Relaxed structures: In0.3125Ga0.6875Sb/In0.1875Al0.125Ga0.6875Sb on In0.25Al0.75Sb(001)

Each layer is strained to the substrate's lattice, and an alloy is one quasirandom cell.

Bulk In0.1875Al0.125Ga0.6875Sb, strained in its (001) plane (2 Al, 11 Ga, 3 In and 16 Sb atoms), relaxed in r2SCAN+rVV10:
32
Lattice="8.8459 0 0 0 8.8459 0 0 0 12.2798" pbc="T T T"
In 4.426 0 0.772
In 8.843 0 0.775
Ga 4.427 4.427 0.757
Ga 8.842 4.426 0.766
Sb 2.201 4.425 2.269
Sb 6.645 4.427 2.275
Sb 2.212 0.002 2.467
Sb 6.634 0 2.472
Ga 2.195 2.271 3.859
Ga 6.65 2.271 3.861
Ga 2.194 6.579 3.857
Ga 6.65 6.579 3.859
Sb 4.422 2.314 5.321
Sb 4.424 6.534 5.316
Sb 0 2.236 5.392
Sb 8.843 6.611 5.388
Ga 4.424 4.427 6.898
Ga 8.845 4.427 6.899
In 4.424 8.843 6.906
Al 8.844 8.843 6.913
Sb 2.212 4.424 8.387
Sb 6.635 4.423 8.392
Sb 6.712 0 8.527
Sb 2.131 8.83 8.523
Al 2.202 2.252 9.956
Ga 6.65 2.263 9.956
Ga 2.197 6.574 9.954
Ga 6.647 6.583 9.955
Sb 4.435 2.3 11.443
Sb 4.423 6.549 11.437
Sb 8.84 2.312 11.464
Sb 8.845 6.536 11.46

A superlattice of the two layers (2 Al, 32 Ga, 14 In and 48 Sb atoms), relaxed in r2SCAN:
96
Lattice="8.8459 0 0 0 8.8459 0 0 0 37.1078" pbc="T T T"
In 0.03 4.439 0.847
Ga 4.389 4.444 0.843
In 0.038 8.83 0.78
In 4.389 8.835 0.791
Sb 6.543 4.506 2.374
Sb 6.639 8.757 2.421
Sb 2.212 0.005 2.542
Sb 2.298 4.423 2.491
Ga 2.231 2.225 4.016
In 6.624 2.22 3.981
Ga 2.228 6.624 4.006
Ga 6.618 6.619 3.951
Sb 4.448 6.635 5.485
Sb 8.821 6.62 5.461
Sb 0.081 2.219 5.571
Sb 4.348 2.208 5.595
Ga 4.428 4.454 7.015
Ga 8.838 4.453 7.012
Ga 4.427 8.812 7.016
Ga 8.837 8.81 7.012
Sb 6.617 -0.001 8.536
Sb 6.633 4.422 8.523
Sb 2.21 4.513 8.466
Sb 2.221 8.744 8.478
Ga 6.611 2.221 10.042
Ga 2.229 6.62 10.029
Ga 6.616 6.625 10.032
In 2.224 2.212 10.056
Sb 0.012 6.648 11.471
Sb 8.743 2.189 11.593
Sb 4.41 6.567 11.551
Sb 4.514 2.287 11.668
In 0.003 4.462 13.188
Ga 4.424 4.467 13.173
In 4.424 8.81 13.238
In 0.003 8.797 13.254
Sb 6.54 4.534 14.747
Sb 2.308 4.429 14.785
Sb 6.629 8.724 14.93
Sb 2.222 0.006 14.965
Ga 2.244 2.279 16.374
In 6.614 2.266 16.377
Ga 2.238 6.58 16.369
Ga 6.608 6.562 16.424
Sb 0.099 2.321 17.921
Sb 0.014 6.526 17.853
Sb 4.408 6.541 17.92
Sb 4.334 2.308 17.988
Ga 0.028 4.443 19.481
Ga 4.397 4.443 19.539
In 0.028 8.829 19.468
In 4.399 8.829 19.532
Sb 2.187 4.449 21.038
Sb 6.66 4.425 20.981
Sb 6.653 0.004 21.161
Sb 2.196 8.835 21.218
Ga 2.188 2.27 22.584
Ga 6.66 2.267 22.563
Ga 2.188 6.588 22.621
Ga 6.66 6.585 22.559
Sb 4.429 2.314 24.024
Sb 4.44 6.538 24.032
Sb 8.842 2.235 24.108
Sb 8.83 6.615 24.116
In 4.43 0.003 25.614
Al 8.841 0.001 25.622
Ga 4.431 4.426 25.605
Ga 8.84 4.425 25.608
Sb 2.209 4.425 27.083
Sb 6.639 4.421 27.097
Sb 6.717 0.001 27.228
Sb 2.129 8.832 27.218
Al 2.195 2.253 28.646
Ga 6.658 2.259 28.646
Ga 2.192 6.578 28.646
Ga 6.655 6.585 28.647
Sb 4.437 2.302 30.104
Sb 4.425 6.548 30.105
Sb 8.838 2.309 30.161
Sb 8.844 6.54 30.162
In 4.431 0.004 31.697
Ga 4.431 4.423 31.688
Ga 8.837 4.423 31.739
In 8.837 0.004 31.763
Sb 2.226 4.417 33.198
Sb 6.619 4.426 33.227
Sb 2.242 0.014 33.405
Sb 6.602 0.003 33.433
Ga 2.237 2.278 34.8
Ga 6.607 2.276 34.819
Ga 2.235 6.577 34.758
Ga 6.607 6.577 34.813
Sb 0.007 2.246 36.246
Sb 0.024 6.6 36.212
Sb 4.413 2.331 36.347
Sb 4.392 6.524 36.312
